Relaxed structures: amorphous Ge13Se56S31

A learned potential made each cell by melting and quenching, and DFT then relaxed it at 0 K.

A cell of the glass, with its volume free (13 Ge, 31 S and 56 Se atoms), relaxed in r2SCAN+rVV10:
100
Lattice="14.2846 0 0 0 14.2846 0 0 0 14.2846" pbc="T T T"
Se 10.482 4.673 0.053
Se 11.534 8.223 0.088
Se 3.448 1.396 0.378
Se 5.677 2.202 0.448
S 6.673 11.199 0.432
Se 13.967 0.402 0.505
Se 2.132 11.871 0.519
Se 13.046 2.474 0.848
Se 3.588 8.842 0.987
Se 4.491 6.676 1.236
Ge 7.803 9.508 1.347
Se 12.292 13.168 1.42
S 13.391 11.301 1.718
Se 9.582 4.096 2.099
S 7.503 4.954 2.143
S 9.745 10.11 2.319
S 6.494 1.373 2.35
Se 0.364 3.44 2.373
Se 13.566 5.438 2.902
S 6.765 8.792 3.172
Se 2.935 9.334 3.197
Se 1.57 14.084 3.317
Ge 6.562 3.355 3.401
Se 4.497 11.072 3.534
Se 4.331 4.093 3.682
Se 9.228 13.514 3.926
Ge 8.468 9.898 4.166
Ge 3.132 12.743 4.485
Se 12.07 4.971 4.575
S 13.845 9.982 4.701
Se 7.658 12.067 4.827
Se 12.002 11.244 5.008
S 1.115 0.896 5.202
S 7.937 3.03 5.152
Se 12.056 1.109 5.475
S 1.233 4.357 5.53
Ge 4.315 5.58 5.548
Se 2.115 6.447 5.525
Se 8.665 5.085 5.585
Se 4.824 14.049 5.561
S 5.662 7.349 5.805
Se 10.097 0.09 6.022
Se 9.128 8.51 5.981
Se 13.911 14.005 6.244
S 2.224 11.829 6.37
Se 13.641 4.601 6.5
S 14.225 9.395 6.602
Ge 11.028 9.787 6.625
S 12.593 8.19 6.98
S 4.675 4.147 7.237
Ge 4.231 12.391 7.178
Se 4.513 8.561 7.37
Se 5.787 10.528 7.35
Se 8.338 4.912 7.942
S 7.045 0.924 8.152
Se 11.378 2.834 8.322
Se 10.272 11.072 8.492
Se 1.349 1.653 8.661
Se 4.328 5.57 8.864
Se 7.396 6.844 8.886
Se 12.119 12.422 9.005
S 6.539 13.412 8.975
Se 11.351 5.003 9.248
Se 2.031 5.357 9.274
Se 4.335 13.408 9.333
S 9.158 7.9 9.697
Se 10.214 1.349 9.75
Se 7.983 2.077 9.797
Se 2.174 9.021 9.838
Se 1.429 11.224 9.837
S 13.393 5.467 10.07
Se 0.327 0.232 10.254
Ge 2.184 3.185 10.3
Se 12.49 8.891 10.412
S 4.328 2.559 10.51
Ge 13.407 11.053 10.531
S 6.286 10.703 10.942
Se 5.607 8.648 11.328
Se 13.508 1.934 11.399
S 9.751 6.9 11.4
Se 3.347 8.813 11.903
S 5.294 3.747 11.969
S 1.036 2.881 12.233
S 4.307 5.484 12.229
Se 7.665 13.686 12.204
Se 13.405 5.676 12.261
Ge 13.016 8.026 12.541
S 9.639 10.577 12.454
S 13.115 12.134 12.478
Se 9.945 3.07 12.656
Ge 7.559 11.361 12.678
S 3.22 0.246 12.823
Ge 9.59 8.436 13.052
Se 3.648 12.383 13.11
S 10.57 1.067 13.386
S 0.584 8.886 13.456
Ge 0.063 11.003 13.958
Se 3.106 5.408 14.142
Se 8.756 0.141 14.178
S 7.846 7.785 14.232

A cell of the glass, with its volume free (13 Ge, 31 S and 56 Se atoms), relaxed in r2SCAN+rVV10:
100
Lattice="14.4346 0 0 0 14.4346 0 0 0 14.4346" pbc="T T T"
S 6.267 10.217 0.297
S 5.427 13.691 0.329
Se 8.87 12.647 0.624
Se 4.73 11.643 0.871
Se 9.967 1.695 1.006
Se 12.571 4.836 0.995
Se 9.324 8.796 0.991
Se 2.697 3.992 1.076
Se 2.09 0.271 1.414
Se 2.625 8.449 1.546
Se 11.076 10.4 1.498
S 10.291 14.062 1.574
Ge 14.178 0.4 1.81
S 6.512 0.018 1.884
Se 12.786 8.875 1.863
S 8.977 4.567 1.99
Se 7.434 9.429 2.108
Se 10.972 5.435 2.566
S 8.852 2.714 2.74
S 13.364 12.936 2.666
Se 5.325 1.539 2.951
Se 1.552 6.929 2.996
Se 2.089 11.716 3.256
Se 13.78 1.987 3.529
Se 12.562 7.946 4.042
Ge 0.361 12.926 4.389
S 4.24 0.422 4.511
Se 2.743 3.902 4.491
S 4.734 4.833 4.526
Se 0.397 8.207 4.604
Se 5.879 11.567 4.928
Se 10.668 11.948 4.912
S 8.009 0.07 4.99
Se 0.765 0.795 5.009
Ge 3.514 11.436 5.103
Se 4.451 6.862 5.331
Ge 5.951 13.853 5.565
Se 12.982 4.535 5.659
S 13.904 11.843 6.137
S 3.05 9.54 6.239
Se 12.124 13.139 6.261
Se 11.695 2.675 6.441
S 7.763 3.309 6.622
Se 9.471 10.731 6.593
S 10.12 6.086 6.687
S 2.855 12.858 6.697
Se 2.156 4.261 6.805
Ge 7.906 1.104 6.967
Ge 9.82 3.934 7.266
Se 12.269 6.068 7.276
Ge 4.821 6.139 7.593
S 6.026 0.154 7.706
Se 7.124 8.538 7.665
S 4.068 4.027 7.831
Se 11.179 9.843 7.84
Ge 2.979 10.955 7.973
S 9.713 0.533 8.142
Se 7.145 6.233 8.092
Se 14.399 8.743 8.419
Se 14.034 2.594 8.863
S 0.604 6.654 8.963
Se 5.056 11.351 9.011
S 2.751 1.37 9.227
Se 3.775 7.55 9.249
Ge 5.578 9.073 9.391
Se 13.019 0.584 9.522
S 9.882 3.995 9.503
Se 1.252 10.349 9.548
S 11.331 11.438 9.533
Se 1.974 13.74 9.479
Ge 9.693 1.827 9.991
S 1.41 2.603 10.146
Se 10.095 7.686 10.508
Se 8.203 10.606 10.616
S 12.378 10.438 10.918
S 5.862 4.339 11.121
Se 0.583 6.101 11.076
Se 11.511 1.006 11.251
S 7.943 1.43 11.324
S 2.701 12.818 11.318
Se 6.567 9.163 11.551
Se 8.017 12.723 11.584
Se 12.79 5.426 11.706
Se 8.555 6.738 11.906
Se 11.068 9.163 12.179
Ge 7.586 3.437 12.281
Se 0.816 13.265 12.483
S 3.465 1.741 12.606
Se 9.541 4.674 12.751
Ge 4.671 3.625 12.884
S 9.706 12.717 12.979
Se 14.221 2.486 13.537
Se 3.16 5.293 13.61
Se 12.418 6.599 13.702
S 0.115 9.89 13.686
Se 1.759 8.426 13.796
S 13.145 0.711 14.291
Ge 2.032 2.042 14.29
Se 6.445 3.102 14.34
Se 1.022 11.842 14.282

A cell of the glass, with its volume free (13 Ge, 31 S and 56 Se atoms), relaxed in r2SCAN+rVV10:
100
Lattice="14.46 0 0 0 14.46 0 0 0 14.46" pbc="T T T"
Ge 8.885 5.718 0.081
Se 2.228 5.891 0.08
Se 5.934 7.459 0.078
S 8.273 10.52 0.15
Se 1.228 10.119 0.159
Se 11.87 9.585 0.504
Se 9.884 0.175 0.831
Se 6.895 2.086 0.795
Se 2.894 3.982 1.143
Se 4.563 9.812 1.514
Ge 10.977 3.447 1.602
Se 13.141 4.39 1.71
Ge 13.901 9.902 1.74
Ge 6.793 10.634 1.828
Se 3.426 11.906 1.758
S 6.564 12.871 2.078
Se 0.078 13.546 2.067
Se 9.697 6.474 2.172
S 10.964 1.34 2.382
S 0.16 7.892 2.5
Se 5.412 1.744 2.644
S 9.658 4.474 3.101
Se 13.402 11.782 3.161
S 4.858 12.754 3.213
Se 1.898 4.1 3.317
Se 9.761 9.568 3.535
S 4.513 6.951 3.594
Se 13.066 6.938 3.739
Se 7.428 9.49 3.799
Se 1.494 14.361 3.752
Se 5.887 3.635 3.928
S 10.523 13.097 4.17
Ge 3.872 4.907 4.298
S 2.749 9.806 4.665
Se 0.337 1.652 4.783
Se 8.59 14.029 4.78
Se 10.548 11.114 5.1
Se 4.246 8.351 5.303
Se 14.274 6.369 5.654
Se 0.81 9.614 5.828
Se 13.062 0.474 6.036
S 11.037 3.314 6.059
S 0.526 11.768 6.202
Se 3.641 1.076 6.266
S 3.447 5.141 6.467
S 8.512 8.441 6.73
Se 5.896 0.652 6.828
Se 9.033 2.635 6.757
S 8.709 13.705 6.959
S 12.881 7.49 7.08
S 12.358 2.204 7.162
S 7.64 11.974 7.264
Ge 3.202 3.127 7.447
S 3.876 11.884 7.904
Se 6.702 8.823 8.007
Se 10.049 9.404 7.964
Ge 5.808 13.029 8.067
Se 0.97 2.709 8.206
Se 0.7 12.342 8.344
Se 7.284 5.334 8.356
Se 2.738 8.598 8.563
S 12.868 6.327 8.717
Se 12.906 12.672 8.81
Se 8.847 3.568 8.868
Se 4.583 3.577 9.281
Se 1.889 6.625 9.507
Se 10.039 7.808 9.729
Se 12.242 10.651 9.899
Ge 7.71 8.005 10.028
Ge 4.204 11.391 10.092
S 3.054 0.444 10.219
Se 14.2 7.245 10.24
Se 4.404 9.017 10.225
S 9.483 13.936 10.177
Se 0.957 3.592 10.406
S 6.853 5.955 10.42
Se 6.049 12.817 10.447
Ge 3.084 2.593 10.808
S 9.314 12.064 11.004
Se 7.091 2.002 11.343
S 7.133 9.582 11.53
S 11.177 11.488 11.642
S 2.549 11.763 11.574
Se 9.202 1.03 11.738
S 14.04 14.196 11.916
Ge 2.967 13.874 12.175
Se 14.324 9.995 12.647
Se 12.26 0.529 12.783
Se 4.055 3.27 12.858
S 9.446 7.355 13.119
Ge 5.697 1.58 13.24
S 0.439 5.127 13.239
Se 1.185 0.273 13.446
S 12.926 8.482 13.352
Ge 7.691 8.681 13.474
Se 4.775 13.912 13.709
Se 9.99 3.722 13.901
Se 14.141 3.394 14.232
S 6.693 5.374 14.341
Se 11.483 13.28 14.337

A cell of the glass, with its volume free (13 Ge, 31 S and 56 Se atoms), relaxed in r2SCAN+rVV10:
100
Lattice="14.3897 0 0 0 14.3897 0 0 0 14.3897" pbc="T T T"
Se 11.112 0.492 0.132
Se 4.854 1.623 0.119
Se 9.724 10.248 0.303
Se 0.654 13.518 0.393
S 6.986 1.835 0.611
Se 5.294 6.814 0.764
Se 4.309 12.445 0.874
Se 5.924 10.706 1.193
Se 8.878 6.647 1.331
S 1.234 5.282 1.429
Se 11.669 10.514 1.569
Se 8.409 8.886 1.737
Se 2.989 4.109 2.095
Se 3.132 8.56 2.447
S 8.927 12.896 2.566
Se 7.121 1.907 2.85
Ge 1.419 6.962 2.905
S 13.801 7.922 2.885
Se 5.218 13.441 2.88
S 12.736 13.751 2.945
Ge 11.03 12.263 3.084
S 3.786 0.67 3.266
Se 8.734 3.564 3.266
Se 10.726 2.322 3.438
Se 5.834 5.585 3.785
Se 10.65 6.324 4.045
Se 14.146 12.525 4.135
Ge 12.905 6.814 4.64
Se 9.938 8.501 4.628
Se 4.124 8.595 4.567
Se 8.311 13.612 4.57
S 2.588 0.172 4.858
Se 5.135 3.71 4.971
Se 14.187 4.838 5.02
Se 1.814 6.084 5.082
S 3.253 10.617 5.115
S 11.101 11.81 5.304
Se 7.205 6.645 5.471
Se 10.662 1.463 5.655
Se 8.942 11.643 5.72
Se 4.824 11.591 6.268
Se 0.034 13.445 6.323
Se 2.983 1.646 6.469
Se 12.916 8.33 6.514
S 12.15 2.53 6.814
S 4.57 4.971 6.751
Se 10.581 8.337 6.876
S 6.449 5.501 7.231
S 11.451 4.464 7.297
Se 9.278 4.382 7.4
S 1.836 8.524 7.423
S 13.513 12.125 7.762
Se 7.316 14.281 7.907
S 3.981 0.763 8.255
S 5.86 1.521 8.432
Ge 4.205 10.757 8.448
S 2.353 6.95 8.564
Se 5.38 8.697 8.608
Se 1.207 3.718 8.74
Se 1.873 10.372 8.677
Se 11.82 13.359 8.681
S 8.799 3.158 9.188
Se 0.464 5.866 9.237
Se 12.13 9.584 9.55
Se 8.663 11.366 9.876
Se 4.934 12.403 10.009
S 5.127 5.757 10.133
Ge 11.03 11.619 10.107
Ge 8.132 13.683 10.08
Se 12.635 3.675 10.413
S 10.762 6.3 10.499
S 10.012 0.392 10.705
S 8.753 6.628 10.728
Se 1.988 2.915 10.813
Ge 4.905 7.938 10.828
Ge 8.208 4.464 10.934
S 13.682 9.625 11.228
S 13.522 0.306 11.543
Se 5.898 4.342 11.612
Ge 14.207 2.45 11.678
S 3.751 11.616 11.731
S 1.986 12.67 11.712
Se 6.743 0 11.903
Se 2.76 7.76 11.876
Ge 11.365 4.781 12.075
S 13.69 7.863 12.124
Se 6.39 9.143 12.197
Se 11.637 11.885 12.4
Ge 10.166 13.706 12.688
Se 9.417 3.681 12.839
S 2.119 14.084 13.229
Se 7.97 12.982 13.337
S 12.131 7.748 13.583
Se 2.775 9.311 13.648
Ge 13.373 0.534 13.756
S 14.084 2.682 13.903
Se 12.557 5.652 14
Se 7.219 6.001 14.133
Ge 5.091 8.971 14.173
Se 3.919 3.738 14.297

A cell of the glass, with its volume free (13 Ge, 31 S and 56 Se atoms), relaxed in r2SCAN+rVV10:
100
Lattice="14.4049 0 0 0 14.4049 0 0 0 14.4049" pbc="T T T"
S 8.116 3.553 0.442
Se 0.782 5.401 0.437
Se 10.286 11.542 0.416
Se 0.307 3.073 0.497
Se 13.587 12.375 0.728
Se 4.631 8.938 0.832
S 11.551 4.235 0.865
Se 3.639 1.044 0.966
Se 10.27 9.288 1.137
S 11.645 6.184 1.501
Ge 1.393 12.616 1.533
S 6.58 6.5 2.161
Se 8.217 0.223 2.336
Se 11.956 1.012 2.376
Ge 8.005 2.607 2.479
S 0.977 6.145 2.508
S 4.83 7.477 2.482
S 1.325 0.08 2.736
Se 8.424 9.574 2.674
Se 5.617 11.978 2.805
Ge 11.376 3.231 2.864
S 2.084 10.928 2.894
Ge 13.217 6.079 3.12
S 5.989 2.945 3.413
Se 8.076 7.458 3.519
Se 11.153 12.114 3.596
S 4.88 13.872 3.639
Ge 10.199 14.328 3.584
S 9.426 3.638 3.856
S 12.933 4.119 4.184
Ge 2.734 13.721 4.334
Se 12.635 8.009 4.388
S 6.025 10.75 4.57
S 1.794 11.732 4.77
S 0.299 8.488 5.008
Se 6.37 1.842 5.288
S 13.602 0.389 5.519
Se 7.965 11.31 5.508
Se 5.041 6.012 5.568
Se 9.971 0.678 5.799
S 11.434 11.749 5.765
Se 2.835 0.853 6.126
Se 3.502 9.261 6.314
Ge 11.844 13.823 6.511
Se 5.467 8.06 6.648
Se 7.104 3.503 6.783
Se 10.677 5.234 6.752
Ge 0.761 0.33 7.104
S 5.199 4.529 7.179
S 8.898 6.52 7.229
Ge 0.119 8.002 7.201
Se 9.632 8.588 7.288
Se 7.429 12.609 7.384
S 1.873 4.973 7.678
Se 14.187 5.651 7.659
S 13.005 9.465 8.073
Se 2.027 9.025 8.16
S 0.698 12.782 8.216
Se 10.714 3.634 8.413
Se 4.171 11.599 8.688
Se 6.396 11.03 8.823
Se 11.55 13.744 8.845
Se 0.189 1.793 8.898
Se 11.246 8.606 9.041
S 3.679 1.969 9.224
Se 5.748 1.351 9.272
Ge 13.801 14.054 9.542
Ge 2.58 5.173 9.839
Se 4.111 6.955 9.809
S 12.094 4.488 10.001
S 3.911 13.024 10.504
Se 8.834 6.571 10.638
S 3.324 3.267 10.801
S 5.601 13.977 10.769
Se 9.148 13.09 10.903
S 0.503 7.665 11.053
Se 7.334 4.889 11.33
Se 0.806 5.458 11.386
Se 12.958 11.415 11.475
Ge 5.518 6.426 11.648
Se 8.656 0.751 11.844
S 6.301 8.528 11.83
Se 13.822 13.619 11.845
Se 11.162 4.167 11.922
Se 12.915 7.983 11.879
Se 7.859 11.514 12.12
Se 12.079 1.955 12.281
Se 9.649 7.418 12.632
Se 2.085 10.685 13.139
Ge 14.138 10.812 13.44
Se 10.364 0.951 13.466
S 4.302 5.879 13.467
Se 7.564 8.364 13.579
Se 1.998 1.946 13.824
Se 3.205 7.757 13.754
Se 5.467 1.199 13.918
Se 13.326 8.681 14.103
Se 2.893 12.736 14.098
S 8.247 12.079 14.188
Se 5.977 3.476 14.366

A cell of the glass, with its volume free (13 Ge, 31 S and 56 Se atoms), relaxed in r2SCAN+rVV10:
100
Lattice="14.2766 0 0 0 14.2766 0 0 0 14.2766" pbc="T T T"
Se 3.271 4.147 0.133
Ge 9.691 13.969 0.29
Se 1.132 1.025 0.41
Se 11.86 8.216 0.48
Se 8.415 1.748 0.647
Se 4.544 6.035 0.74
S 4.295 13.225 0.901
S 11.788 0.086 1.135
Se 0.22 11.789 1.124
Ge 0.005 2.956 1.221
S 0.918 9.595 1.416
Ge 4.885 0.994 1.606
Se 8.984 8.458 1.555
Se 9.044 12.267 1.791
Se 12.46 6.443 2.005
Se 4.049 9.912 1.998
Se 6.367 10.468 2.009
Se 7.134 1.148 2.504
Se 1.341 4.486 2.459
S 10.586 5.425 2.501
Ge 11.139 12.906 2.681
Ge 3.908 12.136 2.826
S 3.379 1.864 3.008
Se 12.771 2.551 3.025
Se 4.388 6.34 3.053
S 7.405 8.838 3.072
S 12.313 11.06 3.205
Se 1.289 9.028 3.466
Se 1.864 12.734 3.852
Se 13.756 4.494 4.017
Se 6.434 5.673 4.003
Se 5.788 12.486 4.241
Se 9.754 6.377 4.323
S 10.852 10.436 4.553
S 10.86 14.037 4.595
Ge 2.958 0.421 4.666
Se 13.747 7.964 4.699
Se 5.972 3.512 4.771
Se 13.867 0.447 5.401
Ge 10.588 12.233 5.881
Se 4.861 14.02 5.887
S 1.48 1.415 6.038
Se 11.185 5.556 5.978
Se 10.646 3.219 6.145
S 4.247 3.975 6.115
Se 6.18 8.376 6.345
Se 13.796 12.56 6.437
S 8.435 11.985 6.476
Se 3.132 10.1 6.583
Se 14.021 9.2 6.684
Se 8.404 8.489 7
Se 5.14 10.14 7.668
S 11.943 12.464 7.66
Se 1.664 8.477 7.752
S 4.585 3.104 7.92
Se 13.721 4.624 7.953
S 7.765 4.933 7.984
S 10.618 3.034 8.31
S 8.679 12.076 8.519
Se 3.106 12.808 8.657
Se 7.181 0.992 8.829
Ge 8.213 6.958 8.82
Se 9.268 14.168 8.834
Se 12.75 2.718 8.888
Se 11.69 7.826 8.924
Ge 5.873 4.521 9.088
S 1.774 1.518 9.512
Se 13.44 6.369 9.526
Se 4.764 6.576 9.486
S 3.541 0.38 9.725
Se 14.072 11.115 10.098
S 9.966 7.243 10.212
S 6.599 7.522 10.305
Ge 2.132 11.492 10.439
Se 3.499 9.558 10.742
Ge 7.305 1.705 11.074
S 1.718 2.69 11.141
Se 6.02 3.675 11.293
Se 13.022 0.295 11.548
Se 8.189 10.259 11.506
S 9.517 2.036 11.611
S 9.786 4.075 11.623
S 5.584 12.705 11.6
Ge 14.107 12.501 12.021
S 13.941 8.208 12.068
S 2.026 12.691 12.347
S 9.963 13.186 12.446
Ge 0.224 1.789 12.617
Se 6.522 0.113 12.737
Se 1.521 7.061 12.706
Se 10.082 11.006 12.697
S 12.286 7.317 12.77
Se 6.362 11.019 12.758
Se 2.871 8.938 12.934
Se 13.368 3.723 13.428
S 9.866 4.645 13.574
S 13.105 11.431 13.748
Se 4.714 2.315 13.891
Se 7.923 7.543 13.942
Se 7.817 5.231 14.249
